Relaxed structures: Fm-3m CaTe(100) on Pnma BaSi2O5(100)

5 cells of CaTe(100) on 3 of BaSi2O5(100), with [011] along [001]; the film is strained by +2.2% and +1.9% in the plane and −0.5% along its normal. The learned potential PET-MAD placed the film on the substrate, for up to three pairs of terminations. DFT then relaxed up to 6 Å on each side of the interface, with the rest of the substrate held and the rest of the film rigid, and the same atoms of each slab alone.

The interface (18 Ba, 30 Ca, 90 O, 36 Si and 30 Te atoms), relaxed in r2SCAN+rVV10:
204
Lattice="4.5807 0 0 0 22.974 0 0 0 50.4" pbc="T T F"
Ba 3.262 1.917 6.629
Ba 3.262 9.575 6.629
Ba 3.262 17.233 6.629
O 1.184 0.407 6.975
O 1.185 3.424 6.977
O 1.184 8.065 6.975
O 1.185 11.082 6.977
O 1.184 15.723 6.975
O 1.185 18.74 6.977
O 0.204 5.745 7.949
O 0.204 13.403 7.949
O 0.204 21.061 7.949
Si 0.653 4.213 8.232
Si 0.653 7.277 8.231
Si 0.653 11.871 8.232
Si 0.653 14.935 8.231
Si 0.653 19.529 8.232
Si 0.653 22.593 8.231
O 3.881 0.405 8.76
O 3.877 3.428 8.758
O 3.881 8.063 8.76
O 3.877 11.086 8.758
O 3.881 15.721 8.76
O 3.877 18.744 8.758
O 1.588 4.273 9.583
O 1.592 7.214 9.58
O 1.588 11.931 9.583
O 1.592 14.872 9.58
O 1.588 19.589 9.583
O 1.592 22.53 9.58
Si 2.921 0.359 10.083
Si 2.919 3.472 10.083
Si 2.921 8.017 10.083
Si 2.919 11.13 10.083
Si 2.921 15.675 10.083
Si 2.919 18.788 10.083
O 2.478 1.915 10.363
O 2.478 9.573 10.363
O 2.478 17.231 10.363
O 3.498 4.107 11.403
O 3.498 7.38 11.403
O 3.498 11.765 11.403
O 3.498 15.038 11.403
O 3.498 19.423 11.403
O 3.498 22.696 11.403
Ba 0.996 5.744 11.973
Ba 0.996 13.402 11.973
Ba 0.996 21.059 11.973
Ba 3.584 1.915 13.149
Ba 3.584 9.572 13.149
Ba 3.584 17.23 13.149
O 1.083 0.278 13.719
O 1.083 3.551 13.719
O 1.083 7.936 13.719
O 1.083 11.209 13.719
O 1.083 15.594 13.719
O 1.083 18.867 13.719
O 2.148 5.744 14.741
O 2.148 13.402 14.741
O 2.148 21.059 14.741
Si 1.669 4.201 15.034
Si 1.669 7.286 15.034
Si 1.669 11.859 15.034
Si 1.669 14.944 15.034
Si 1.669 19.517 15.034
Si 1.669 22.602 15.034
O 2.99 0.453 15.531
O 2.99 3.376 15.531
O 2.99 8.111 15.531
O 2.99 11.034 15.531
O 2.99 15.769 15.531
O 2.99 18.692 15.531
O 0.7 4.282 16.351
O 0.7 7.205 16.351
O 0.7 11.94 16.351
O 0.7 14.863 16.351
O 0.7 19.598 16.351
O 0.7 22.521 16.351
Si 3.959 0.372 16.847
Si 3.959 3.457 16.847
Si 3.959 8.03 16.847
Si 3.959 11.115 16.847
Si 3.959 15.688 16.847
Si 3.959 18.773 16.847
O 4.438 1.915 17.141
O 4.438 9.572 17.141
O 4.438 17.23 17.141
O 3.373 4.107 18.162
O 3.373 7.38 18.162
O 3.373 11.765 18.162
O 3.373 15.038 18.162
O 3.373 19.423 18.162
O 3.373 22.696 18.162
Ba 1.294 5.744 18.733
Ba 1.294 13.402 18.733
Ba 1.294 21.059 18.733
Ba 3.287 1.915 19.908
Ba 3.287 9.572 19.908
Ba 3.287 17.23 19.908
O 1.181 11.156 20.347
O 1.088 15.703 20.38
O 1.018 3.472 20.51
O 1.29 7.873 20.487
O 1.262 18.97 20.516
O 1.152 0.2 20.573
O 0.149 13.402 21.257
Si 0.608 11.869 21.633
Si 0.505 14.96 21.647
O 0.268 5.742 21.657
Si 0.489 4.126 21.849
Si 0.826 7.272 21.867
Si 0.858 19.492 21.946
O 0.257 21.025 21.903
Si 0.644 22.628 21.965
O 3.865 11.084 22.145
O 3.69 15.654 22.112
O 3.615 3.516 22.284
O 3.887 0.433 22.481
O 4.224 8.159 22.549
O 4.323 18.538 22.663
O 1.594 12.026 22.914
O 1.403 14.901 22.991
O 1.958 7.104 23.052
O 2.053 19.604 23.07
O 1.319 3.916 23.236
O 1.597 22.767 23.285
O 2.287 9.62 23.523
Si 2.872 11.143 23.452
Si 2.807 15.574 23.498
Si 2.824 3.495 23.734
Si 3.035 8.197 23.67
O 2.426 17.124 23.808
Si 3.126 18.568 23.779
Si 2.99 0.432 23.866
O 2.775 1.974 24.256
O 3.356 14.732 24.697
O 3.431 11.746 24.778
O 3.233 4.511 24.883
Ba 0.81 5.851 25.079
Ba 0.906 20.919 25.064
O 3.397 22.528 25.141
O 3.441 7.84 25.165
Ba 0.908 13.338 25.163
O 3.484 19.101 25.239
Ca 3.376 8.904 27.311
Ca 3.386 18.223 27.516
Te 1.023 2.147 27.741
Ca 3.333 22.901 27.733
Te 1.057 15.834 27.835
Te 1.068 11.247 27.938
Ca 3.3 4.3 28.071
Te 1.084 6.686 28.164
Te 1.106 20.507 28.186
Ca 3.323 13.572 28.265
Te 3.355 18.176 31.031
Te 3.348 22.786 31.044
Ca 1.05 2.055 31.07
Te 3.343 4.359 31.138
Te 3.352 8.963 31.068
Ca 1.06 11.174 31.116
Ca 1.06 15.947 31.081
Ca 1.058 6.732 31.213
Te 3.35 13.575 31.213
Ca 1.062 20.459 31.21
Te 1.059 2.085 34.28
Ca 3.349 4.383 34.28
Te 1.059 6.68 34.28
Ca 3.349 8.977 34.28
Te 1.059 11.275 34.28
Ca 3.349 13.572 34.28
Te 1.059 15.87 34.28
Ca 3.349 18.167 34.28
Te 1.059 20.464 34.28
Ca 3.349 22.762 34.28
Ca 1.059 2.085 37.444
Te 3.349 4.383 37.444
Ca 1.059 6.68 37.444
Te 3.349 8.977 37.444
Ca 1.059 11.275 37.444
Te 3.349 13.572 37.444
Ca 1.059 15.87 37.444
Te 3.349 18.167 37.444
Ca 1.059 20.464 37.444
Te 3.349 22.762 37.444
Te 1.062 2.088 40.581
Ca 3.359 4.387 40.63
Te 1.062 6.682 40.581
Ca 3.359 8.982 40.63
Te 1.062 11.277 40.581
Ca 3.359 13.577 40.63
Te 1.062 15.872 40.581
Ca 3.359 18.172 40.63
Te 1.062 20.467 40.581
Ca 3.359 22.767 40.63
Ca 1.06 2.079 43.655
Ca 1.06 6.674 43.655
Ca 1.06 11.269 43.655
Ca 1.06 15.863 43.655
Ca 1.06 20.458 43.655
Te 3.346 4.375 43.809
Te 3.346 8.969 43.809
Te 3.346 13.564 43.809
Te 3.346 18.159 43.809
Te 3.346 22.754 43.809

The strained slab of Fm-3m CaTe(100) alone (30 Ca and 30 Te atoms), relaxed in r2SCAN+rVV10:
60
Lattice="4.5807 0 0 0 22.974 0 0 0 30.24" pbc="T T F"
Te 1.036 2.08 7.174
Te 1.037 6.676 7.175
Te 1.037 11.267 7.175
Te 1.037 15.861 7.173
Te 1.037 20.454 7.174
Ca 3.329 4.376 7.329
Ca 3.33 8.971 7.33
Ca 3.33 13.563 7.331
Ca 3.33 18.156 7.328
Ca 3.33 22.756 7.334
Ca 1.038 2.079 10.35
Ca 1.038 15.865 10.35
Te 3.326 4.377 10.401
Ca 1.038 6.675 10.351
Te 3.326 8.97 10.4
Ca 1.038 11.268 10.351
Te 3.326 13.566 10.401
Te 3.326 18.162 10.401
Ca 1.038 20.459 10.351
Te 3.326 22.755 10.402
Te 1.036 2.08 13.538
Ca 3.326 4.377 13.538
Te 1.036 6.675 13.538
Ca 3.326 8.972 13.538
Te 1.036 11.27 13.538
Ca 3.326 13.567 13.538
Te 1.036 15.864 13.538
Ca 3.326 18.162 13.538
Te 1.036 20.459 13.538
Ca 3.326 22.756 13.538
Ca 1.036 2.08 16.701
Te 3.326 4.377 16.701
Ca 1.036 6.675 16.701
Te 3.326 8.972 16.701
Ca 1.036 11.27 16.701
Te 3.326 13.567 16.701
Ca 1.036 15.864 16.701
Te 3.326 18.162 16.701
Ca 1.036 20.459 16.701
Te 3.326 22.756 16.701
Te 1.039 2.082 19.838
Te 1.039 6.677 19.838
Te 1.039 11.272 19.838
Te 1.039 15.867 19.838
Te 1.039 20.461 19.838
Ca 3.335 4.382 19.887
Ca 3.335 8.977 19.887
Ca 3.335 13.572 19.887
Ca 3.335 18.166 19.887
Ca 3.335 22.761 19.887
Ca 1.036 2.074 22.913
Ca 1.036 6.668 22.913
Ca 1.036 11.263 22.913
Ca 1.036 15.858 22.913
Ca 1.036 20.453 22.913
Te 3.323 4.369 23.067
Te 3.323 8.964 23.067
Te 3.323 13.559 23.067
Te 3.323 18.154 23.067
Te 3.323 22.748 23.067
